Relaxed structures from a DFT study of gaseous CH2FCN; name: fluoroacetonitrile

They can include metastable forms and fragments. An ion may have rearranged or come apart. Learned potentials proposed many of the starting structures.

The neutral form of the molecule with SMILES FCC#N (2 C, 1 F, 2 H and 1 N atoms, singlet), relaxed in ωB97X-D3(BJ):
6
pbc="F F F"
F -1.043 1.158 -0.246
C -0.478 -0.069 0.018
C 0.991 0.026 -0.012
N 2.137 0.073 -0.03
H -0.809 -0.785 -0.738
H -0.798 -0.403 1.008

The cation of the molecule with SMILES FCC#N (2 C, 1 F, 2 H and 1 N atoms, charge +1, doublet), relaxed in ωB97X-D3(BJ):
6
pbc="F F F"
F -1.097 1.157 -0.127
C -0.465 0.009 0.053
C 0.948 0.059 -0.124
N 2.133 0.035 -0.258
H -0.858 -0.814 -0.609
H -0.662 -0.445 1.064

The anion of the molecule with SMILES FCC#N (2 C, 1 F, 2 H and 1 N atoms, charge -1, doublet), relaxed in ωB97X-D3(BJ):
6
pbc="F F F"
F -1.418 1.481 -0.335
C -0.296 -0.326 0.076
C 1.084 -0.149 0.031
N 2.241 -0.006 -0.005
H -0.808 -0.709 -0.791
H -0.802 -0.292 1.025

The neutral form of the molecule with SMILES [C]CF (2 C, 1 F and 2 H atoms, doublet), relaxed in ωB97X-D3(BJ):
5
pbc="F F F"
C 1.316 0.487 -0.089
C -0.022 -0.029 0.001
F -1.066 0.895 0.036
H -0.062 -0.651 0.913
H -0.167 -0.703 -0.862

The anion of the molecule with SMILES [C]CF (2 C, 1 F and 2 H atoms, charge -1, singlet), relaxed in ωB97X-D3(BJ):
5
pbc="F F F"
C 0.05 0.015 0.024
C 1.113 0.317 0.528
F -2.173 -0.619 -1.032
H 2.046 0.581 0.971
H -1.036 -0.294 -0.491

The neutral form of the molecule with SMILES N#C[CH]F (2 C, 1 F, 1 H and 1 N atoms, doublet), relaxed in ωB97X-D3(BJ):
5
pbc="F F F"
N 1.975 0.397 -0.053
C 0.84 0.156 -0.02
C -0.51 -0.173 0.025
F -1.409 0.79 -0.123
H -0.897 -1.171 0.172

The cation of the molecule with SMILES N#C[CH]F (2 C, 1 F, 1 H and 1 N atoms, charge +1, singlet), relaxed in ωB97X-D3(BJ):
5
pbc="F F F"
N 1.966 0.402 -0.096
C 0.831 0.185 -0.041
C -0.528 -0.151 0.029
F -1.387 0.749 -0.008
H -0.883 -1.185 0.116

The anion of the molecule with SMILES N#C[CH]F (2 C, 1 F, 1 H and 1 N atoms, charge -1, singlet), relaxed in ωB97X-D3(BJ):
5
pbc="F F F"
N 1.79 0.27 0.83
C 0.78 0.088 0.268
C -0.368 -0.127 -0.523
F -1.375 0.871 -0.232
H -0.827 -1.102 -0.343
